Relaxed structures: C2/c Ta6S(100) on Pm-3m PdCu3(110)

1 cell of Ta6S(100) on 4 of PdCu3(110), with [010] along [1-10]; the film is strained by −0.9% and −1.4% in the plane and +1.1% along its normal. The learned potential PET-MAD placed the film on the substrate, for up to three pairs of terminations. DFT then relaxed up to 6 Å on each side of the interface, with the rest of the substrate held and the rest of the film rigid, and the same atoms of each slab alone.

The interface (60 Cu, 20 Pd, 8 S and 48 Ta atoms), relaxed in r2SCAN+rVV10:
136
Lattice="0 5.1834 0 -14.661 0 0 0 0 38.4" pbc="T T F"
Cu -12.83 1.351 7.176
Cu -9.165 1.351 7.176
Cu -5.5 1.351 7.176
Cu -1.835 1.351 7.176
Cu -12.83 3.83 7.176
Cu -9.165 3.83 7.176
Cu -5.5 3.83 7.176
Cu -1.835 3.83 7.176
Cu -10.997 2.591 8.296
Cu -7.332 2.591 8.296
Cu -3.666 2.591 8.296
Cu -0.001 2.591 8.296
Pd -10.997 5.183 8.28
Pd -7.332 5.183 8.28
Pd -3.666 5.183 8.28
Pd -0.001 5.183 8.28
Cu -12.828 1.292 9.636
Cu -9.163 1.292 9.636
Cu -5.498 1.292 9.636
Cu -1.832 1.292 9.636
Cu -12.829 3.892 9.637
Cu -9.163 3.892 9.637
Cu -5.498 3.892 9.637
Cu -1.833 3.892 9.637
Cu -10.995 0 10.895
Cu -7.33 0 10.895
Cu -3.665 0 10.895
Cu 0 0 10.895
Pd -10.995 2.591 10.907
Pd -7.33 2.591 10.907
Pd -3.665 2.591 10.907
Pd 0.001 2.591 10.907
Cu -12.828 1.296 12.177
Cu -9.163 1.296 12.177
Cu -5.498 1.296 12.177
Cu -1.833 1.296 12.177
Cu -12.828 3.888 12.177
Cu -9.163 3.888 12.177
Cu -5.498 3.888 12.177
Cu -1.833 3.888 12.177
Pd -10.996 0 13.473
Pd -7.331 0 13.473
Pd -3.665 0 13.473
Pd 0 0 13.473
Cu -10.996 2.592 13.473
Cu -7.331 2.592 13.473
Cu -3.665 2.592 13.473
Cu 0 2.592 13.473
Cu -9.169 1.311 14.726
Cu -5.489 1.293 14.745
Cu -12.822 3.886 14.746
Cu -1.837 3.873 14.732
Cu -12.832 1.296 14.755
Cu -1.837 1.327 14.753
Cu -9.169 3.856 14.76
Cu -5.499 3.884 14.752
Cu -3.658 0.021 16.034
Cu -0.02 0.045 15.985
Cu -7.347 5.131 15.98
Cu -10.995 5.154 16.03
Pd -7.287 2.545 16.086
Pd -14.618 2.634 16.09
Pd -11.044 2.562 16.089
Pd -3.71 2.613 16.085
Cu -9.143 1.198 17.203
Cu -1.818 3.963 17.225
Cu -5.536 1.212 17.326
Cu -1.83 1.463 17.294
Cu -9.164 3.691 17.312
Cu -12.868 3.965 17.335
Cu -12.833 1.272 17.364
Cu -5.497 3.909 17.354
Pd -0.076 0.133 18.512
Pd -7.405 5.034 18.503
Pd -3.49 0.105 18.591
Pd -10.817 5.082 18.578
Cu -11.416 2.62 18.738
Cu -4.087 2.558 18.725
Cu -9.139 2.209 19.443
Cu -1.808 2.89 19.445
Ta -6.537 1.905 19.934
Ta -13.874 3.23 19.934
Ta -12.655 0.723 20.267
Ta -5.327 4.411 20.266
Ta -0.887 0.77 20.813
Ta -8.213 4.345 20.795
S -10.295 0.467 20.874
S -2.971 4.648 20.868
Ta -3.938 1.745 21.412
Ta -11.27 3.385 21.416
Ta -8.736 1.887 22.139
Ta -1.409 3.238 22.144
Ta -6.362 0.515 22.602
Ta -13.616 2.029 22.649
Ta -6.284 3.1 22.646
Ta -13.691 4.614 22.606
Ta -11.252 0.725 23.117
Ta -3.922 4.409 23.117
Ta -1.392 0.749 23.769
Ta -8.723 4.381 23.762
Ta -4.361 1.671 24.436
S -9.653 2.067 24.411
S -2.324 3.068 24.418
Ta -11.687 3.465 24.433
Ta -7.324 1.744 24.992
Ta -14.652 3.384 24.993
Ta -13.311 0.716 25.334
Ta -6.002 4.413 25.328
Ta -10.62 0.722 26.248
Ta -3.311 4.417 26.244
Ta -1.937 1.739 26.543
Ta -9.263 3.394 26.538
Ta -4.939 1.703 27.129
Ta -12.264 3.431 27.121
S -14.297 2.052 27.165
S -6.969 3.081 27.17
Ta -7.864 0.764 27.773
Ta -0.533 4.371 27.763
Ta -12.733 0.693 28.524
Ta -5.405 4.436 28.532
Ta -10.322 2.04 28.828
Ta -2.99 3.089 28.825
Ta -2.913 0.498 28.863
Ta -10.243 4.631 28.864
Ta -0.491 1.852 29.447
Ta -7.825 3.282 29.453
Ta -5.25 1.741 30.129
Ta -12.586 3.396 30.124
Ta -8.411 0.777 30.642
Ta -1.078 4.357 30.637
S -13.631 0.411 31.037
S -6.298 4.727 31.044
Ta -11.204 0.746 31.168
Ta -3.87 4.383 31.166
Ta -2.606 1.853 31.323
Ta -9.943 3.278 31.327

The strained slab of C2/c Ta6S(100) alone (8 S and 48 Ta atoms), relaxed in r2SCAN+rVV10:
56
Lattice="0 5.1834 0 -14.661 0 0 0 0 25.6" pbc="T T F"
Ta -6.762 1.845 7.204
Ta -14.096 3.273 7.208
Ta -12.78 0.758 7.356
Ta -5.447 4.362 7.353
S -10.387 0.389 7.499
S -3.055 4.728 7.503
Ta -8.261 4.371 7.948
Ta -0.932 0.749 7.955
Ta -4.092 1.743 8.403
Ta -11.424 3.377 8.402
Ta -8.839 1.871 9.126
Ta -1.509 3.247 9.133
Ta -6.398 0.497 9.69
Ta -13.67 2.03 9.74
Ta -6.34 3.089 9.735
Ta -13.728 4.622 9.693
Ta -11.251 0.674 9.996
Ta -3.922 4.447 9.998
Ta -1.442 0.768 10.789
Ta -8.772 4.351 10.781
Ta -4.377 1.692 11.43
S -9.69 2.027 11.412
S -2.362 3.094 11.419
Ta -11.702 3.429 11.427
Ta -7.374 1.735 12.029
Ta -0.041 3.383 12.029
Ta -13.341 0.71 12.348
Ta -6.033 4.407 12.343
Ta -10.65 0.716 13.263
Ta -3.341 4.412 13.259
Ta -1.967 1.734 13.557
Ta -9.294 3.388 13.553
Ta -4.969 1.697 14.144
Ta -12.294 3.426 14.136
S -14.327 2.047 14.18
S -6.999 3.076 14.185
Ta -7.894 0.758 14.788
Ta -0.563 4.365 14.778
Ta -12.763 0.688 15.539
Ta -5.435 4.431 15.547
Ta -10.353 2.035 15.843
Ta -3.02 3.084 15.84
Ta -2.943 0.492 15.878
Ta -10.274 4.625 15.879
Ta -0.521 1.846 16.462
Ta -7.855 3.276 16.468
Ta -5.28 1.736 17.144
Ta -12.616 3.391 17.139
Ta -8.441 0.772 17.657
Ta -1.109 4.351 17.652
S -13.661 0.405 18.052
S -6.328 4.722 18.059
Ta -11.234 0.741 18.183
Ta -3.9 4.378 18.181
Ta -2.636 1.847 18.338
Ta -9.973 3.272 18.342

The interface (60 Cu, 20 Pd, 8 S and 48 Ta atoms), relaxed in r2SCAN+rVV10:
136
Lattice="0 5.1834 0 -14.661 0 0 0 0 38.4" pbc="T T F"
Pd -10.996 2.589 7.166
Pd -7.331 2.589 7.166
Pd -3.666 2.589 7.166
Pd 0 2.589 7.166
Cu -10.996 5.181 7.239
Cu -7.331 5.181 7.239
Cu -3.665 5.181 7.239
Cu 0 5.181 7.239
Cu -12.829 1.3 8.412
Cu -9.164 1.3 8.412
Cu -5.499 1.3 8.412
Cu -1.834 1.3 8.412
Cu -12.828 3.884 8.41
Cu -9.163 3.884 8.41
Cu -5.497 3.884 8.41
Cu -1.832 3.884 8.41
Pd -10.995 0 9.733
Pd -7.33 0 9.733
Pd -3.665 0 9.733
Pd 0 0 9.733
Cu -10.998 2.591 9.713
Cu -7.333 2.591 9.713
Cu -3.667 2.591 9.713
Cu -0.002 2.591 9.713
Cu -12.829 1.299 11.007
Cu -9.163 1.299 11.007
Cu -5.498 1.299 11.007
Cu -1.833 1.299 11.007
Cu -12.829 3.886 11.009
Cu -9.164 3.886 11.009
Cu -5.498 3.886 11.009
Cu -1.833 3.886 11.009
Cu -10.996 0 12.279
Cu -7.331 0 12.279
Cu -3.665 0 12.279
Cu 0 0 12.279
Pd -10.996 2.592 12.279
Pd -7.331 2.592 12.279
Pd -3.665 2.592 12.279
Pd 0 2.592 12.279
Cu -12.828 1.296 13.575
Cu -9.163 1.296 13.575
Cu -5.498 1.296 13.575
Cu -1.833 1.296 13.575
Cu -12.828 3.888 13.575
Cu -9.163 3.888 13.575
Cu -5.498 3.888 13.575
Cu -1.833 3.888 13.575
Pd -3.677 0.007 14.805
Pd -11.012 5.168 14.848
Pd -14.65 0.009 14.855
Cu -14.659 2.6 14.855
Cu -10.993 2.586 14.867
Cu -7.342 2.598 14.878
Cu -3.672 2.615 14.885
Pd -7.317 5.179 14.861
Cu -9.169 1.25 16.086
Cu -5.486 1.354 16.111
Cu -1.857 1.367 16.058
Cu -1.817 3.935 16.144
Cu -12.836 1.307 16.154
Cu -12.853 3.827 16.172
Cu -9.145 3.87 16.192
Cu -5.516 3.866 16.172
Cu -3.664 0.099 17.276
Cu -0.051 0.014 17.421
Cu -11.068 5.019 17.381
Cu -7.259 5.087 17.444
Pd -10.903 2.469 17.488
Pd -0.074 2.585 17.508
Pd -7.454 2.461 17.557
Pd -3.6 2.774 17.565
Cu -9.198 0.768 18.516
Cu -1.913 1.221 18.497
Cu -5.342 1.272 18.546
Cu -12.717 1.098 18.627
Cu -13.098 3.941 18.743
Cu -5.733 3.797 18.796
Cu -10.906 3.844 19.584
Cu -3.567 4.529 19.552
Ta -8.367 3.288 19.933
Ta -0.967 4.625 19.99
Ta -14.505 2.105 20.233
Ta -7.151 0.632 20.267
Ta -2.662 2.228 20.733
S -12.161 1.941 20.827
Ta -10.032 0.701 20.862
S -4.785 0.951 20.852
Ta -5.737 3.189 21.437
Ta -13.068 4.799 21.427
Ta -10.555 3.335 22.168
Ta -3.204 4.686 22.17
Ta -0.833 0.858 22.622
Ta -8.154 1.951 22.622
Ta -0.755 3.45 22.666
Ta -8.093 4.535 22.651
Ta -5.718 0.647 23.112
Ta -13.038 2.124 23.112
Ta -10.517 0.624 23.789
Ta -3.195 2.182 23.768
Ta -6.167 3.088 24.447
S -11.454 3.48 24.435
S -4.133 4.488 24.433
Ta -13.488 4.87 24.443
Ta -9.124 3.175 25.004
Ta -1.796 4.812 25.006
Ta -7.807 0.65 25.34
Ta -0.454 2.136 25.346
Ta -5.116 0.654 26.256
Ta -12.424 2.142 26.261
Ta -3.741 3.16 26.555
Ta -11.068 4.814 26.551
Ta -6.743 3.123 27.142
Ta -14.068 4.852 27.134
S -1.44 3.473 27.178
S -8.773 4.502 27.183
Ta -2.337 0.608 27.775
Ta -9.668 2.184 27.785
Ta -7.209 0.673 28.545
Ta -14.537 2.114 28.536
Ta -12.127 3.461 28.84
Ta -4.794 4.51 28.838
Ta -12.048 0.868 28.876
Ta -4.717 1.919 28.875
Ta -2.296 3.272 29.459
Ta -9.629 4.702 29.465
Ta -7.054 3.162 30.142
Ta -14.39 4.817 30.136
Ta -2.883 0.594 30.649
Ta -10.215 2.198 30.654
S -0.774 1.831 31.049
S -8.102 0.965 31.057
Ta -5.674 0.62 31.179
Ta -13.008 2.167 31.18
Ta -4.41 3.273 31.336
Ta -11.747 4.698 31.339
